Relaxed surfaces of Au5Na3S4 (R-3m)

Miller indices refer to the conventional cell with roughly a = 14.5 Å, c = 9.1 Å. A slab's termination, or an adsorbate's site, needn't be the most stable one. Unless it was free, the lattice is the bulk crystal's, which may come from another functional.

A (10-11) slab (40 Au, 24 Na and 32 S atoms), relaxed in r2SCAN with the first 36 atoms held:
96
Lattice="10.3339 0 0 0 14.5034 0 0 0 29.5412" pbc="T T F"
Au 2.602 1.867 12.848
Au 7.769 5.384 12.848
Au 7.769 9.119 12.848
Au 2.602 12.636 12.848
S 3.967 0 12.895
S 9.134 7.252 12.895
S 8.977 0 13.018
S 6.516 3.453 13.018
S 1.349 3.798 13.018
S 3.81 7.252 13.018
S 1.349 10.705 13.018
S 6.516 11.05 13.018
Na 9.156 2.736 13.867
Na 3.989 4.516 13.867
Na 3.989 9.987 13.867
Na 9.156 11.768 13.867
Au 0.156 0 14.771
Au 5.323 0 14.771
Au 0.156 7.252 14.771
Au 5.323 7.252 14.771
Na 1.491 2.736 15.674
Na 6.658 4.516 15.674
Na 6.658 9.987 15.674
Na 1.491 11.768 15.674
S 1.669 0 16.523
S 4.131 3.453 16.524
S 9.298 3.798 16.524
S 6.836 7.252 16.523
S 9.298 10.705 16.524
S 4.131 11.05 16.524
S 6.68 0 16.646
S 1.513 7.252 16.646
Au 8.044 1.867 16.693
Au 2.877 5.384 16.693
Au 2.877 9.119 16.693
Au 8.044 12.636 16.693
Na 5.44 12.423 8.305
Na 6.316 2.697 8.407
Na 1.169 4.294 8.371
Na 9.304 13.735 8.517
Au 0.155 9.077 8.824
S 1.362 7.08 8.897
Au 3.696 7.353 8.941
S 6.142 7.398 9.075
S 9.107 10.962 9.114
S 6.76 0.072 9.158
S 8.937 3.707 9.243
S 3.91 3.791 9.181
S 3.858 10.508 9.244
Au 7.542 5.545 9.271
Au 7.459 9.313 9.263
S 1.44 14.424 9.345
Au 2.759 1.807 9.401
Au 2.644 12.458 9.468
Au 5.253 0.064 10.944
Au 0.112 7.047 10.953
Na 7.867 1.791 11.108
Au 5.2 3.636 11.113
Na 2.465 9.04 11.121
Au 5.249 10.746 11.078
Au 0.019 10.983 11.115
Au 10.262 3.834 11.161
Na 2.698 5.426 11.158
Na 7.65 12.754 11.197
Au 5.308 7.332 11.266
Au 0.172 14.447 11.282
Au 0.172 0.08 18.275
Na 8.164 5.503 18.344
Au 5.307 7.195 18.259
Na 3.015 1.788 18.42
Au 5.461 3.731 18.426
Na 7.947 9.043 18.433
Au 0.28 10.887 18.428
Au 5.552 11.086 18.38
Na 2.781 12.678 18.383
Au 0.231 3.495 18.463
Au 0.227 7.316 18.597
Au 5.368 14.298 18.589
Au 2.836 5.206 20.073
Au 2.72 9.058 20.14
S 4.04 7.172 20.196
Au 8.355 2.061 20.279
S 1.622 3.257 20.297
S 6.876 10.958 20.299
Au 8.272 12.797 20.27
S 6.706 3.71 20.428
S 9.053 7.323 20.384
S 1.57 11.042 20.36
S 9.672 0.146 20.467
Au 1.784 0.101 20.6
S 4.118 14.332 20.644
Au 5.324 1.826 20.717
Na 6.509 6.484 21.024
Na 9.497 9.948 21.134
Na 0.04 5.171 21.236
Na 4.311 11.546 21.171

A (10-11) slab (20 Au, 12 Na and 16 S atoms), relaxed in r2SCAN with the first 18 atoms held:
48
Lattice="8.9042 0 0 -2.9076 8.4161 0 0 0 28.6378" pbc="T T F"
Au 3.031 1.036 12.848
Au -0.011 3.203 12.848
S 2.302 3.231 12.895
S 6.594 3.303 13.018
S 0.969 7.311 13.018
S 5.209 7.311 13.018
Na 5.993 0.628 13.867
Na -1.363 5.869 13.867
Au 0.091 0.127 14.771
Au 3.089 4.335 14.771
Na 7.541 2.802 15.674
Na 0.186 8.043 15.674
S 0.969 1.36 16.523
S 5.209 1.36 16.524
S -0.415 5.368 16.524
S 3.876 5.44 16.646
Au 6.189 5.468 16.693
Au 3.147 7.635 16.693
Na 5.859 3.54 8.322
Na 1.433 6.694 8.322
Au 2.504 3.514 8.356
Au 5.228 7.337 8.905
S 3.862 5.42 9.024
S 0.618 0.868 9.122
Au 2.957 0.936 9.208
S 5.271 0.957 9.192
Au -0.081 3.101 9.208
S -0.817 5.295 9.192
Au 3.113 4.369 11.043
Au 5.901 2.14 11.113
Au 0.095 6.277 11.113
Na 6.022 5.329 11.183
Na 3.07 7.432 11.183
Au 0.112 0.157 11.306
Au 0.028 0.04 18.188
Na 3.038 1.328 18.513
Au 6.173 2.211 18.459
Na 0.263 3.305 18.513
Au 0.074 6.557 18.459
Au 3.214 4.51 18.692
Au 6.047 5.203 20.023
S 5.237 7.35 20.032
Au 2.943 7.415 20.023
S 7.038 3.14 20.392
S 2.358 3.31 20.437
S 0.67 7.677 20.392
Na 4.641 1.939 21.198
Na 0.317 5.02 21.198

A (11-20) slab (20 Au, 12 Na and 16 S atoms), relaxed in r2SCAN with the first 21 atoms held:
48
Lattice="8.9042 0 0 3.0891 8.5425 0 0 0 29.3234" pbc="T T F"
Au 0 0 12.794
Au 2.897 2.04 12.794
S 5.209 2.094 12.794
S 9.501 2.237 12.794
Au 5.997 4.271 12.794
S 2.492 6.306 12.794
S 6.784 6.448 12.794
Au 9.096 6.502 12.794
Na 1.545 4.271 14.574
Au 5.939 0.94 14.662
Au 6.055 7.602 14.662
Na 8.9 1.611 15.53
Na 3.093 6.931 15.53
S 3.876 4.271 16.248
S 8.117 4.272 16.248
Au 2.998 2.136 16.42
Au 8.995 6.407 16.42
S 2.12 0.001 16.593
S 6.784 -0.001 16.593
Na 6.001 2.66 17.31
Na 5.993 5.883 17.31
Na 6.138 5.747 7.971
Na 6.253 2.211 8.11
Au 1.794 4.029 8.464
S 8.355 4.157 8.472
S 4.118 3.919 8.702
S 5.388 8.198 8.788
Au 3.395 1.691 8.886
Au 9.068 6.369 8.937
S 10.15 8.392 9.199
Na 9.38 1.336 9.963
Na 3.181 6.338 10.095
Au 6.11 7.394 10.804
Au 6.074 0.899 10.998
Na 8.461 4.231 11.185
Au 9.12 3.121 17.982
Na 4.457 0.027 18.229
Au 3.036 5.112 18.271
S 0.716 1.871 19.917
Au 11.882 8.249 19.986
Au 2.988 2.161 20.056
S 5.276 2.188 20.083
Au 5.724 4.479 20.146
Au 8.88 6.228 20.075
S 6.581 6.634 20.07
S 2.291 6.071 20.255
Au 8.13 3.516 20.612
Na 4.615 0.042 21.673

A (21-31) slab (30 Au, 18 Na and 24 S atoms), relaxed in r2SCAN with the first 26 atoms held:
72
Lattice="8.9042 0 0 0.1815 14.7234 0 0 0 27.4422" pbc="T T F"
Au 0.091 3.79 11.617
Au 0.181 11.152 11.617
Na 1.545 1.022 12.172
S 0.969 5.733 12.519
S 5.209 5.734 12.519
Au 3.078 12.927 12.622
S 5.391 12.975 12.649
Na 3.093 3.808 12.65
S 0.778 13.098 12.719
Au 3.147 9.414 12.78
Na 0.186 8.402 13.205
Au 5.997 0.146 13.721
Au 6.055 3.964 13.737
Au 6.087 7.507 13.721
Au 6.12 11.05 13.706
Na 3.085 6.613 14.238
S 2.492 1.916 14.723
Au 0.123 5.601 14.663
S 6.784 2.04 14.793
Au 0.192 2.087 14.82
Na 0.177 11.207 14.792
S 2.302 9.281 14.923
S 6.965 9.281 14.923
Na 1.726 13.992 15.27
Au 3.089 3.863 15.825
Au 3.18 11.225 15.825
Na 5.337 7.057 7.396
S 7.431 5.561 7.752
Au 0.796 5.787 7.905
Au 4.744 12.951 7.959
S 3.073 5.721 8.099
S 2.36 13.024 8.092
S 7.04 12.999 8.291
Na 8.883 10.919 8.392
Au 7.811 3.595 8.892
Na 5.924 0.901 8.981
Au 2.84 0.138 9.385
Au 3.302 3.805 9.365
Au 3.358 7.526 9.493
Au 2.955 11.278 9.518
Na 0.188 13.978 9.981
S 8.178 1.904 10.462
S 8.477 9.224 10.487
Au 6.292 12.831 10.51
S 3.705 1.897 10.597
Na 7.703 6.492 10.571
S 3.871 9.466 10.619
Au 6.19 9.471 10.597
Na 5.906 3.465 10.97
Au 5.879 5.62 16.778
S 8.191 5.584 16.8
Na 5.981 10.853 16.816
Au 5.965 2.104 16.979
S 3.598 5.785 17.017
S 8.112 12.897 17.252
S 3.905 12.834 17.425
Na 2.567 8.266 17.486
Na 2.978 1.111 17.584
Au 1.554 12.655 17.736
Au 8.924 3.717 17.928
Au 8.73 0.246 18.148
Au 8.309 7.432 18.188
Au 8.199 11.016 18.66
Au 3.874 10.961 18.875
Na 3.019 3.851 19.032
Na 6.103 14.286 19.034
S 5.04 2.052 19.067
S 0.825 2.007 19.199
Na 5.587 7.22 19.325
S 8.095 9.04 19.846
Au 1.496 9.004 20.068
S 3.788 9.062 20.145

A (40-41) slab (40 Au, 24 Na and 32 S atoms), relaxed in r2SCAN with the first 40 atoms held:
96
Lattice="14.5034 0 0 7.2517 12.815 0 0 0 26.691" pbc="T T F"
S 7.252 10.704 11.296
Au 14.503 2.149 11.762
Na 4.516 6.848 11.835
Na 9.987 6.848 11.835
Au 3.626 2.052 11.862
Au 10.878 2.052 11.862
Au 12.636 5.128 11.873
Au 16.371 5.128 11.873
Au 7.252 8.459 11.862
Au 14.503 8.459 11.862
Na 9.987 10.07 11.889
Na 19.019 10.07 11.889
Au 12.636 11.791 11.851
Au 16.371 11.791 11.851
Au 7.252 1.955 11.962
S 7.252 6.214 12.427
S 14.503 6.272 12.618
S 10.705 12.719 12.709
S 18.302 12.719 12.709
Na 5.472 4.167 13.346
Na 9.032 4.167 13.346
S 11.05 8.429 13.982
S 17.957 8.429 13.982
S 14.503 2.062 14.073
S 7.252 2.119 14.264
Au 7.252 6.378 14.729
Au 1.867 3.205 14.819
Au 12.636 3.205 14.819
Au 3.626 6.281 14.829
Au 10.878 6.281 14.829
Au 5.384 9.357 14.84
Au 9.119 9.357 14.84
Na 11.768 11.078 14.803
Na 17.239 11.078 14.803
Au 7.252 12.689 14.829
Au 14.503 12.689 14.829
Na 4.516 1.485 14.856
Na 9.987 1.485 14.856
Au 14.503 6.184 14.93
S 14.503 10.444 15.395
S 7.22 6.146 7.648
S 13.964 6.34 7.911
S 18.375 12.72 7.971
S 10.735 12.804 8.094
Au 5.431 7.263 8.567
Au 8.788 7.457 8.728
Au 18.419 10.529 8.709
Na 11.811 2.527 8.811
Na 2.719 2.626 8.782
Au 7.276 4.144 8.789
Au 14.247 4.263 8.821
Na 11.468 5.986 8.763
Na 13.291 8.805 8.844
Au 9.211 0.833 8.885
Au 10.714 10.66 8.903
Au 5.401 0.887 8.963
Na 16.269 6.536 9.167
Au 15.851 10.912 9.207
Au 6.614 9.552 9.34
S 14.516 2.03 9.465
S 7.323 1.983 9.646
S 18.176 8.381 9.587
S 10.636 8.485 9.702
Na 9.042 12.755 10.33
Na 20.007 12.745 10.351
S 3.766 4.19 10.963
S 10.725 4.187 10.964
S 14.472 10.613 11.076
S 7.283 10.535 15.615
S 3.778 4.146 15.727
S 10.738 4.143 15.728
Na 16.252 8.404 16.34
Na 12.713 8.393 16.361
S 7.18 6.351 17.045
S 11.119 12.663 16.989
S 18.082 12.767 17.104
S 14.491 6.303 17.227
Au 15.141 11.596 17.351
Na 12.738 1.798 17.524
Au 5.904 10.236 17.484
Au 9.102 7.447 17.728
Au 5.293 7.5 17.806
Au 11.041 10.489 17.788
Na 8.464 12.343 17.847
Na 3.035 2.347 17.928
Au 14.76 4.07 17.87
Au 7.228 4.189 17.902
Na 11.784 5.707 17.909
Na 17.196 5.806 17.88
Au 5.715 0.876 17.963
Au 17.839 10.619 17.982
Au 9.072 1.07 18.124
S 11.02 8.344 18.597
S 17.884 8.428 18.72
S 15.043 1.993 18.78
S 7.283 2.187 19.043
